Relaxed structures from a DFT study of Ru on Ag's site in Ag (Fm-3m)

They can include metastable forms and reference structures, such as a clean host or a free molecule. Learned potentials proposed many of the starting structures, and made any amorphous part.

A periodic cell (Ag107Ru, net moment 1.5 μB), relaxed in r2SCAN:
108
Lattice="0 -12.3149 0 -12.3149 0 0 0 0 -12.3149" pbc="T T T"
Ag -8.213 -12.312 -12.312
Ag -4.102 -12.312 -12.312
Ag 0 -12.298 -12.298
Ag -10.28 -10.262 -12.298
Ag -2.035 -10.262 -12.298
Ag -8.213 -8.213 -12.312
Ag -4.102 -8.213 -12.312
Ag 0 -8.227 -12.298
Ag -10.265 -6.16 -12.312
Ag -6.157 -6.158 -12.313
Ag -2.05 -6.16 -12.312
Ag -8.211 -4.105 -12.313
Ag -4.104 -4.105 -12.313
Ag -6.157 -2.051 -12.313
Ag -10.265 -2.05 -12.312
Ag -2.05 -2.05 -12.312
Ag -10.28 -12.298 -10.262
Ag -2.035 -12.298 -10.262
Ag -8.207 -10.262 -10.262
Ag -4.108 -10.262 -10.262
Ru 0 -10.262 -10.262
Ag -10.28 -8.227 -10.262
Ag -6.157 -8.21 -10.262
Ag -2.035 -8.227 -10.262
Ag -8.217 -6.164 -10.262
Ag -4.098 -6.164 -10.262
Ag 0 -6.154 -10.262
Ag -10.262 -4.105 -10.262
Ag -6.157 -4.105 -10.262
Ag -2.053 -4.105 -10.262
Ag 0 -2.056 -10.262
Ag -8.217 -2.046 -10.262
Ag -4.098 -2.046 -10.262
Ag -6.157 0 -10.262
Ag -8.213 -12.312 -8.213
Ag -4.102 -12.312 -8.213
Ag 0 -12.298 -8.227
Ag -10.28 -10.262 -8.227
Ag -6.157 -10.262 -8.21
Ag -2.035 -10.262 -8.227
Ag -8.213 -8.213 -8.213
Ag -4.102 -8.213 -8.213
Ag 0 -8.227 -8.227
Ag -10.265 -6.16 -8.213
Ag -6.157 -6.158 -8.212
Ag -2.05 -6.16 -8.213
Ag -8.211 -4.105 -8.212
Ag -4.104 -4.105 -8.212
Ag 0 -4.105 -8.21
Ag -6.157 -2.051 -8.212
Ag -10.265 -2.05 -8.213
Ag -2.05 -2.05 -8.213
Ag -10.265 -12.312 -6.16
Ag -6.157 -12.313 -6.158
Ag -2.05 -12.312 -6.16
Ag -8.217 -10.262 -6.164
Ag -4.098 -10.262 -6.164
Ag 0 -10.262 -6.154
Ag -10.265 -8.213 -6.16
Ag -6.157 -8.212 -6.158
Ag -2.05 -8.213 -6.16
Ag -8.211 -6.159 -6.159
Ag -4.104 -6.159 -6.159
Ag 0 -6.164 -6.164
Ag -10.264 -4.105 -6.158
Ag -6.157 -4.105 -6.158
Ag -2.051 -4.105 -6.158
Ag -8.211 -2.051 -6.159
Ag -4.104 -2.051 -6.159
Ag 0 -2.046 -6.164
Ag -8.211 -12.313 -4.105
Ag -4.104 -12.313 -4.105
Ag -10.262 -10.262 -4.105
Ag -6.157 -10.262 -4.105
Ag -2.053 -10.262 -4.105
Ag -8.211 -8.212 -4.105
Ag -4.104 -8.212 -4.105
Ag 0 -8.21 -4.105
Ag -10.264 -6.158 -4.105
Ag -6.157 -6.158 -4.105
Ag -2.051 -6.158 -4.105
Ag -8.211 -4.105 -4.105
Ag -4.104 -4.105 -4.105
Ag 0 -4.105 -4.105
Ag -10.264 -2.051 -4.105
Ag -6.157 -2.052 -4.105
Ag -2.051 -2.051 -4.105
Ag 0 0 -4.105
Ag -6.157 -12.313 -2.051
Ag 0 -10.262 -2.056
Ag -6.157 -8.212 -2.051
Ag -8.211 -6.159 -2.051
Ag -4.104 -6.159 -2.051
Ag -10.264 -4.105 -2.051
Ag -6.157 -4.105 -2.052
Ag -2.051 -4.105 -2.051
Ag -8.211 -2.051 -2.051
Ag -4.104 -2.051 -2.051
Ag -10.265 -12.312 -2.05
Ag -2.05 -12.312 -2.05
Ag -8.217 -10.262 -2.046
Ag -4.098 -10.262 -2.046
Ag -10.265 -8.213 -2.05
Ag -2.05 -8.213 -2.05
Ag 0 -6.164 -2.046
Ag 0 -2.046 -2.046
Ag -6.157 -10.262 0
Ag 0 -4.105 0
